Relaxed crystal structures

AgNb2F12 (P-1), relaxed in r2SCAN+rVV10:
{"group": "P-1", "cell": {"a": 4.952, "b": 4.99, "c": 10.131, "alpha": 106.43, "beta": 91.4, "gamma": 119.44}, "sites": [["Ag", "1a", 0, 0, 0], ["Nb", "2i", 0.7407, 0.5071, 0.2781], ["F", "2i", 0.3716, 0.0842, 0.142], ["F", "2i", 0.9883, 0.3931, 0.1421], ["F", "2i", 0.6719, 0.679, 0.1425], ["F", "2i", 0.1043, 0.8931, 0.3779], ["F", "2i", 0.4567, 0.5657, 0.3773], ["F", "2i", 0.7797, 0.242, 0.364]]}

CuNb3F18 (R-3), relaxed in r2SCAN+rVV10:
{"group": "R-3", "cell": {"a": 8.48, "c": 27.293}, "sites": [["Cu", "6c", 0, 0, 0.3325], ["Nb", "18f", 0.324, 0.3215, 0.0879], ["F", "18f", 0.2304, 0.1362, 0.0417], ["F", "18f", 0.5508, 0.4254, 0.0412], ["F", "18f", 0.2481, 0.4555, 0.0384], ["F", "18f", 0.4511, 0.5526, 0.1158], ["F", "18f", 0.1134, 0.2321, 0.1235], ["F", "18f", 0.4399, 0.2288, 0.1245]]}

AgNb3F18 (R-3), relaxed in r2SCAN+rVV10:
{"group": "R-3", "cell": {"a": 8.577, "c": 27.846}, "sites": [["Ag", "6c", 0, 0, 0.3329], ["Nb", "18f", 0.3203, 0.3168, 0.09], ["F", "18f", 0.2378, 0.1358, 0.044], ["F", "18f", 0.5443, 0.4348, 0.0444], ["F", "18f", 0.2339, 0.4378, 0.0421], ["F", "18f", 0.4426, 0.5456, 0.1174], ["F", "18f", 0.1106, 0.2266, 0.1246], ["F", "18f", 0.4398, 0.2283, 0.1253]]}

CuNb2F14 (C2), relaxed in r2SCAN+rVV10:
{"group": "C2", "cell": {"a": 9.584, "b": 5.551, "c": 9.24, "beta": 93.53}, "sites": [["Cu", "2a", 0, -0.0193, 0], ["Nb", "4c", 0.2662, 0.2329, 0.2608], ["F", "4c", 0.0781, 0.762, 0.111], ["F", "4c", 0.0839, 0.2131, 0.1164], ["F", "4c", 0.3417, 0.4828, 0.1209], ["F", "4c", 0.3293, 0.0056, 0.134], ["F", "4c", 0.1623, 0.497, 0.317], ["F", "4c", 0.1887, 1.0187, 0.3846], ["F", "4c", 0.4252, 0.2808, 0.3753]]}

NiNb3F18 (R-3), relaxed in r2SCAN+rVV10:
{"group": "R-3", "cell": {"a": 8.511, "c": 27.277}, "sites": [["Ni", "6c", 0, 0, 0.3324], ["Nb", "18f", 0.3231, 0.3209, 0.0881], ["F", "18f", 0.2295, 0.1368, 0.0417], ["F", "18f", 0.5479, 0.4233, 0.0413], ["F", "18f", 0.2491, 0.4559, 0.0389], ["F", "18f", 0.449, 0.551, 0.1162], ["F", "18f", 0.113, 0.2316, 0.1237], ["F", "18f", 0.4397, 0.2284, 0.1243]]}

AgNb3F18 (P-1), no spin, relaxed in r2SCAN+rVV10:
{"group": "P-1", "cell": {"a": 8.453, "b": 8.687, "c": 10.451, "alpha": 69.4, "beta": 113.5, "gamma": 120.1}, "sites": [["Ag", "2i", 0.3359, 0.666, 0.9999], ["Nb", "2i", 0.394, 0.2046, 0.271], ["Nb", "2i", 0.7707, 0.9109, 0.2739], ["Nb", "2i", 0.0874, 0.5783, 0.276], ["F", "2i", 0.2907, 0.0638, 0.1338], ["F", "2i", 0.9132, 0.0198, 0.1424], ["F", "2i", 0.9417, 0.6901, 0.1328], ["F", "2i", 0.5928, 0.3787, 0.1322], ["F", "2i", 0.6052, 0.0195, 0.1383], ["F", "2i", 0.9187, 0.3854, 0.1325], ["F", "2i", 0.2702, 0.353, 0.1365], ["F", "2i", 0.5879, 0.7147, 0.1284], ["F", "2i", 0.2501, 0.7067, 0.129], ["F", "2i", 0.5638, 0.4056, 0.3571], ["F", "2i", 0.5783, 0.7593, 0.3653], ["F", "2i", 0.2178, 0.4348, 0.3398], ["F", "2i", 0.2308, 0.0757, 0.3833], ["F", "2i", 0.8835, 0.7483, 0.3596], ["F", "2i", 0.2474, 0.7587, 0.3777], ["F", "2i", 0.5705, 0.1047, 0.3648], ["F", "2i", 0.9104, 0.0871, 0.382], ["F", "2i", 0.9175, 0.4297, 0.3802]]}

NiNb3F18 (P-1), relaxed in r2SCAN+rVV10:
{"group": "P-1", "cell": {"a": 8.499, "b": 8.498, "c": 9.5, "alpha": 81.68, "beta": 107.16, "gamma": 119.95}, "sites": [["Ni", "2i", 0.3323, 0.6655, 0.9969], ["Nb", "2i", 0.4126, 0.3224, 0.2671], ["Nb", "2i", 0.7677, 0.0034, 0.2624], ["Nb", "2i", 0.0861, 0.6789, 0.2646], ["F", "2i", 0.2738, 0.1374, 0.1278], ["F", "2i", 0.9059, 0.0951, 0.1232], ["F", "2i", 0.9488, 0.771, 0.1243], ["F", "2i", 0.5909, 0.4247, 0.1262], ["F", "2i", 0.6177, 0.125, 0.124], ["F", "2i", 0.9169, 0.4529, 0.124], ["F", "2i", 0.2888, 0.4556, 0.1173], ["F", "2i", 0.584, 0.7931, 0.1151], ["F", "2i", 0.2466, 0.7516, 0.1166], ["F", "2i", 0.5632, 0.5536, 0.3507], ["F", "2i", 0.5664, 0.8967, 0.3483], ["F", "2i", 0.2182, 0.5528, 0.3479], ["F", "2i", 0.2374, 0.231, 0.3741], ["F", "2i", 0.8962, 0.8855, 0.369], ["F", "2i", 0.2428, 0.8908, 0.3703], ["F", "2i", 0.5678, 0.2338, 0.3779], ["F", "2i", 0.8944, 0.2115, 0.3732], ["F", "2i", 0.9136, 0.5629, 0.3737]]}

NiNb3F18 (R32), relaxed in r2SCAN+rVV10:
{"group": "R32", "cell": {"a": 8.467, "c": 13.709}, "sites": [["Ni", "3a", 0, 0, 0], ["Nb", "9e", 0.3136, 0, 0.5], ["F", "18f", 0.5514, 0.1232, 0.4152], ["F", "18f", 0.2278, 0.1165, 0.4217], ["F", "18f", 0.2579, 0.8049, 0.4184]]}

NiNb3F18 (P321), relaxed in r2SCAN+rVV10:
{"group": "P321", "cell": {"a": 8.385, "c": 4.578}, "sites": [["Ni", "1a", 0, 0, 0], ["Nb", "3f", 0.3499, 0, 0.5], ["F", "6g", 0.1133, 0.9052, 0.2421], ["F", "6g", 0.4335, 0.8932, 0.24], ["F", "6g", 0.4214, 0.2161, 0.292]]}

NiNb3F18 (P-3c1), relaxed in r2SCAN+rVV10:
{"group": "P-3c1", "cell": {"a": 8.444, "c": 9.063}, "sites": [["Ni", "2b", 0, 0, 0], ["Nb", "6f", 0.3525, 0, 0.25], ["F", "12g", 0.1192, 0.9115, 0.1198], ["F", "12g", 0.4362, 0.894, 0.1192], ["F", "12g", 0.4225, 0.2162, 0.1473]]}
